Relaxed crystal structures

MnSnVO6 (P42nm), relaxed in r2SCAN+U+rVV10:
{"group": "P4_2nm", "cell": {"a": 4.53, "c": 9.047}, "sites": [["Mn", "2a", 0, 0, 0], ["Sn", "2a", 0, 0, 0.3345], ["V", "2a", 0, 0, 0.6686], ["O", "4c", 0.1833, 0.1833, 0.8358], ["O", "4c", 0.2018, 0.2018, 0.1581], ["O", "4c", 0.2031, 0.2031, 0.5073]]}

MnSnVO6 (P21/c), relaxed in r2SCAN+U+rVV10:
{"group": "P2_1/c", "cell": {"a": 6.157, "b": 4.905, "c": 14.246, "beta": 101.48}, "sites": [["Mn", "4e", 0.9166, 0.6612, 0.8281], ["Sn", "4e", 0.4077, 0.6574, 0.8264], ["V", "4e", 0.2263, 0.1689, 0.9627], ["O", "4e", 0.9922, 0.3232, 0.9243], ["O", "4e", 0.429, 0.3288, 0.9213], ["O", "4e", 0.2021, 0.8386, 0.9096], ["O", "4e", 0.71, 0.806, 0.9074], ["O", "4e", 0.1115, 0.5054, 0.7586], ["O", "4e", 0.6334, 0.4951, 0.7578]]}

MnSnVO6 (P2/c), relaxed in r2SCAN+U+rVV10:
{"group": "P2/c", "cell": {"a": 13.733, "b": 5.54, "c": 4.935, "beta": 87.98}, "sites": [["Mn", "2e", 0, 0.178, 0.25], ["Mn", "2f", 0.5, 0.3506, 0.75], ["V", "4g", 0.1619, 0.3303, 0.7489], ["Sn", "4g", 0.3347, 0.1791, 0.2433], ["O", "4g", 0.0967, 0.3953, 0.4456], ["O", "4g", 0.0835, 0.1288, 0.894], ["O", "4g", 0.254, 0.1215, 0.5953], ["O", "4g", 0.2412, 0.3949, 0.0562], ["O", "4g", 0.4154, 0.1164, 0.8996], ["O", "4g", 0.4264, 0.4033, 0.4368]]}

MnSnVO6 (P21/c), relaxed in r2SCAN+U+rVV10:
{"group": "P2_1/c", "cell": {"a": 15.234, "b": 4.609, "c": 5.508, "beta": 87.61}, "sites": [["Mn", "2a", 0, 0, 0], ["Mn", "2b", 0.5, 0, 0], ["V", "4e", 0.1635, 1.0109, 0.7054], ["Sn", "4e", 0.3354, -0.0067, 0.3363], ["O", "4e", 0.0631, 0.3269, 0.1681], ["O", "4e", 0.1293, 0.7159, 0.4335], ["O", "4e", 0.2157, 0.2868, 0.8761], ["O", "4e", 0.2789, 0.6761, 0.1415], ["O", "4e", 0.3881, 0.3286, 0.5228], ["O", "4e", 0.4553, 0.7119, 0.7812]]}

MnSnVO6 (P21/c), relaxed in r2SCAN+U+rVV10:
{"group": "P2_1/c", "cell": {"a": 4.916, "b": 13.785, "c": 5.628, "beta": 88.48}, "sites": [["V", "4e", 0.2426, 0.0105, 0.1706], ["Mn", "4e", 0.7382, 0.1678, 0.3309], ["Sn", "4e", 0.2403, 0.1662, 0.681], ["O", "4e", 0.4067, 0.0841, 0.3723], ["O", "4e", 0.8977, 0.0807, 0.6473], ["O", "4e", 0.9418, 0.0763, 0.1197], ["O", "4e", 0.4236, 0.0688, 0.8942], ["O", "4e", 0.5725, 0.2582, 0.0789], ["O", "4e", 0.0613, 0.2636, 0.898]]}

MnSnVO6 (Pbcn), relaxed in r2SCAN+U+rVV10:
{"group": "Pbcn", "cell": {"a": 4.532, "b": 5.588, "c": 29.997}, "sites": [["Mn", "4a", 0, 0, 0], ["Mn", "4c", 0, 0.3138, 0.25], ["Sn", "8d", 0.0063, 0.315, 0.0834], ["V", "8d", -0.0047, 0.9568, 0.1696], ["O", "8d", 0.2413, 0.254, 0.0257], ["O", "8d", 0.7881, 0.0315, 0.0534], ["O", "8d", 0.2177, 0.0379, 0.1153], ["O", "8d", 0.754, 0.2677, 0.1405], ["O", "8d", 0.2523, 0.2639, 0.1912], ["O", "8d", 0.7932, 0.0278, 0.2167]]}

MnSnVO6 (Pca21), relaxed in r2SCAN+U+rVV10:
{"group": "Pca2_1", "cell": {"a": 5.552, "b": 27.424, "c": 4.954}, "sites": [["V", "4a", 0.5705, 0.0424, 0.7261], ["Mn", "4a", 0.4313, 0.1229, 0.2341], ["V", "4a", 0.5807, 0.2039, 0.75], ["Sn", "4a", 0.4277, 0.2901, 0.2604], ["Mn", "4a", 0.602, 0.3725, 0.7826], ["Sn", "4a", 0.4269, 0.4548, 0.3041], ["O", "4a", 0.3892, 0.9975, 0.8742], ["O", "4a", 0.6519, 0.0746, 0.0195], ["O", "4a", 0.3723, 0.0812, 0.5836], ["O", "4a", 0.6458, 0.1713, 0.4406], ["O", "4a", 0.3798, 0.1646, 0.8855], ["O", "4a", 0.3721, 0.2498, 0.6047], ["O", "4a", 0.6437, 0.2434, 0.065], ["O", "4a", 0.3668, 0.3305, 0.9249], ["O", "4a", 0.6529, 0.3357, 0.4628], ["O", "4a", 0.3719, 0.4149, 0.6418], ["O", "4a", 0.6527, 0.4094, 0.1029], ["O", "4a", 0.6509, 0.5039, 0.4771]]}

MnSnVO6 (Pca21), relaxed in r2SCAN+U+rVV10:
{"group": "Pca2_1", "cell": {"a": 5.585, "b": 13.688, "c": 4.956}, "sites": [["V", "4a", 0.5769, 0.0834, 0.73], ["Mn", "4a", 0.411, 0.2438, 0.2314], ["Sn", "4a", 0.5749, 0.4102, 0.7302], ["O", "4a", 0.3808, 0.9957, 0.8666], ["O", "4a", 0.6371, 0.1476, 0.0268], ["O", "4a", 0.3848, 0.1612, 0.5619], ["O", "4a", 0.6392, 0.3296, 0.3938], ["O", "4a", 0.3522, 0.3141, 0.9228], ["O", "4a", 0.3484, 0.5055, 0.5558]]}

MnSnVO6 (Pbcn), relaxed in r2SCAN+U+rVV10:
{"group": "Pbcn", "cell": {"a": 4.448, "b": 17.48, "c": 4.738}, "sites": [["Mn", "4c", 0, 0.0426, 0.25], ["V", "4c", 0, 0.2086, 0.25], ["Sn", "4c", 0, 0.3834, 0.25], ["O", "8d", 0.2352, 0.034, 0.9272], ["O", "8d", 0.2182, 0.1234, 0.4075], ["O", "8d", 0.2785, 0.2092, 0.9358]]}

MnSnVO6 (P2/c), relaxed in r2SCAN+U+rVV10:
{"group": "P2/c", "cell": {"a": 4.546, "b": 17.206, "c": 4.828, "beta": 90.06}, "sites": [["Mn", "2e", 0, 0.0432, 0.25], ["Mn", "2e", 0, 0.5557, 0.25], ["Sn", "2e", 0, 0.2197, 0.25], ["Sn", "2f", 0.5, 0.8857, 0.25], ["V", "2f", 0.5, 0.3946, 0.25], ["V", "2f", 0.5, 0.7061, 0.25], ["O", "4g", 0.2247, 0.1233, 0.0932], ["O", "4g", 0.2313, 0.0335, 0.57], ["O", "4g", 0.2523, 0.4565, 0.1028], ["O", "4g", 0.265, 0.2992, 0.0629], ["O", "4g", 0.2769, 0.2106, 0.5939], ["O", "4g", 0.2812, 0.3672, 0.5641]]}

MnSnVO6 (Pbcn), relaxed in r2SCAN+U+rVV10:
{"group": "Pbcn", "cell": {"a": 4.554, "b": 34.901, "c": 4.797}, "sites": [["Mn", "4c", 0, 0.0213, 0.25], ["Sn", "4c", 0, 0.4435, 0.25], ["Sn", "4c", 0, 0.1084, 0.25], ["V", "4c", 0, 0.3546, 0.25], ["V", "4c", 0, 0.6938, 0.25], ["Mn", "4c", 0, 0.7786, 0.25], ["O", "8d", 0.2315, 0.0165, 0.9295], ["O", "8d", 0.2245, 0.0609, 0.4067], ["O", "8d", 0.2778, 0.1041, 0.9064], ["O", "8d", 0.2648, 0.1478, 0.4357], ["O", "8d", 0.2765, 0.1811, 0.935], ["O", "8d", 0.2738, 0.2261, 0.4068]]}

MnSnVO6 (P21212), relaxed in r2SCAN+U+rVV10:
{"group": "P2_12_12", "cell": {"a": 4.818, "b": 4.537, "c": 34.518}, "sites": [["V", "2a", 0, 0, 0.9865], ["V", "2b", 0, 0.5, 0.0692], ["Mn", "2b", 0, 0.5, 0.9086], ["Mn", "2a", 0, 0, 0.1481], ["V", "2a", 0, 0, 0.8272], ["V", "2b", 0, 0.5, 0.2231], ["Sn", "2b", 0, 0.5, 0.7397], ["Sn", "2b", 0, 0.5, 0.3127], ["Mn", "2b", 0, 0.5, 0.6515], ["Mn", "2a", 0, 0, 0.391], ["Sn", "2a", 0, 0, 0.5721], ["Sn", "2a", 0, 0, 0.4781], ["O", "4c", 0.1744, 0.2535, 0.019], ["O", "4c", 0.6829, 0.2979, 0.0557], ["O", "4c", 0.1473, 0.246, 0.0996], ["O", "4c", 0.6471, 0.2511, 0.1421], ["O", "4c", 0.185, 0.2803, 0.1865], ["O", "4c", 0.6867, 0.2652, 0.2206], ["O", "4c", 0.1558, 0.2764, 0.2647], ["O", "4c", 0.6564, 0.2251, 0.3084], ["O", "4c", 0.1796, 0.231, 0.353], ["O", "4c", 0.6798, 0.2328, 0.3868], ["O", "4c", 0.1608, 0.2236, 0.431], ["O", "4c", 0.6717, 0.284, 0.4757]]}

MnSnO4 (P2/c), relaxed in r2SCAN+U+rVV10:
{"group": "P2/c", "cell": {"a": 4.518, "b": 5.524, "c": 5, "beta": 87.51}, "sites": [["Sn", "2e", 0, 0.1702, 0.25], ["Mn", "2f", 0.5, 0.3551, 0.75], ["O", "4g", 0.2442, 0.1205, 0.9054], ["O", "4g", 0.2779, 0.4004, 0.4377]]}

MnSnVO6 (P2/c), relaxed in HSE06+D3:
{"group": "P2/c", "cell": {"a": 4.55, "b": 17.217, "c": 4.788, "beta": 89.95}, "sites": [["Mn", "2e", 0, 0.0428, 0.25], ["Mn", "2e", 0, 0.5599, 0.25], ["Sn", "2e", 0, 0.2179, 0.25], ["Sn", "2f", 0.5, 0.8872, 0.25], ["V", "2f", 0.5, 0.3927, 0.25], ["V", "2f", 0.5, 0.709, 0.25], ["O", "4g", 0.2229, 0.1219, 0.0928], ["O", "4g", 0.2294, 0.0332, 0.5697], ["O", "4g", 0.2579, 0.4533, 0.1062], ["O", "4g", 0.2642, 0.2961, 0.059], ["O", "4g", 0.2792, 0.2087, 0.5929], ["O", "4g", 0.286, 0.3634, 0.5622]]}

MnSnVO6 (P2/c), relaxed in r2SCAN+U:
{"group": "P2/c", "cell": {"a": 4.568, "b": 17.261, "c": 4.837, "beta": 90.03}, "sites": [["Mn", "2e", 0, 0.0431, 0.25], ["Mn", "2e", 0, 0.5564, 0.25], ["Sn", "2e", 0, 0.2193, 0.25], ["Sn", "2f", 0.5, 0.886, 0.25], ["V", "2f", 0.5, 0.3944, 0.25], ["V", "2f", 0.5, 0.7066, 0.25], ["O", "4g", 0.2236, 0.123, 0.0926], ["O", "4g", 0.2307, 0.0335, 0.57], ["O", "4g", 0.2529, 0.4559, 0.104], ["O", "4g", 0.2648, 0.2984, 0.0618], ["O", "4g", 0.2783, 0.2103, 0.5932], ["O", "4g", 0.2835, 0.3668, 0.5638]]}

MnSnVO6 (P21/c), relaxed in r2SCAN+U:
{"group": "P2_1/c", "cell": {"a": 6.169, "b": 4.938, "c": 14.305, "beta": 101.41}, "sites": [["Mn", "4e", 0.9164, 0.6659, 0.828], ["Sn", "4e", 0.4074, 0.6633, 0.8262], ["V", "4e", 0.2261, 0.1738, 0.962], ["O", "4e", 0.9932, 0.328, 0.924], ["O", "4e", 0.4268, 0.3348, 0.9206], ["O", "4e", 0.2015, 0.8452, 0.9087], ["O", "4e", 0.7099, 0.806, 0.9082], ["O", "4e", 0.1118, 0.5112, 0.7589], ["O", "4e", 0.6331, 0.4995, 0.7581]]}

MnSnVO6 (P21), relaxed in r2SCAN+U+rVV10:
{"group": "P2_1", "cell": {"a": 4.798, "b": 4.586, "c": 17.531, "beta": 90.01}, "sites": [["Mn", "2a", 0.2429, 0, 0.2854], ["Mn", "2a", 0.243, 0.4846, 0.1353], ["Sn", "2a", 0.2465, 0.9845, 0.6416], ["Sn", "2a", 0.2509, 0.9873, 0.4569], ["V", "2a", 0.2682, 0.457, 0.8023], ["V", "2a", 0.2673, 0.5654, 0.9641], ["O", "2a", 0.0616, 0.7759, 0.2103], ["O", "2a", 0.0699, 0.7325, 0.7244], ["O", "2a", 0.0749, 0.7746, 0.5474], ["O", "2a", 0.0816, 0.7121, 0.0352], ["O", "2a", 0.0816, 0.7744, 0.3639], ["O", "2a", 0.1055, 0.7083, 0.8816], ["O", "2a", 0.4022, 0.2706, 0.8793], ["O", "2a", 0.4128, 0.2109, 0.3645], ["O", "2a", 0.4244, 0.1998, 0.5482], ["O", "2a", 0.4324, 0.2533, 0.7227], ["O", "2a", 0.4361, 0.211, 0.2109], ["O", "2a", 0.4295, 0.2687, 0.0357]]}
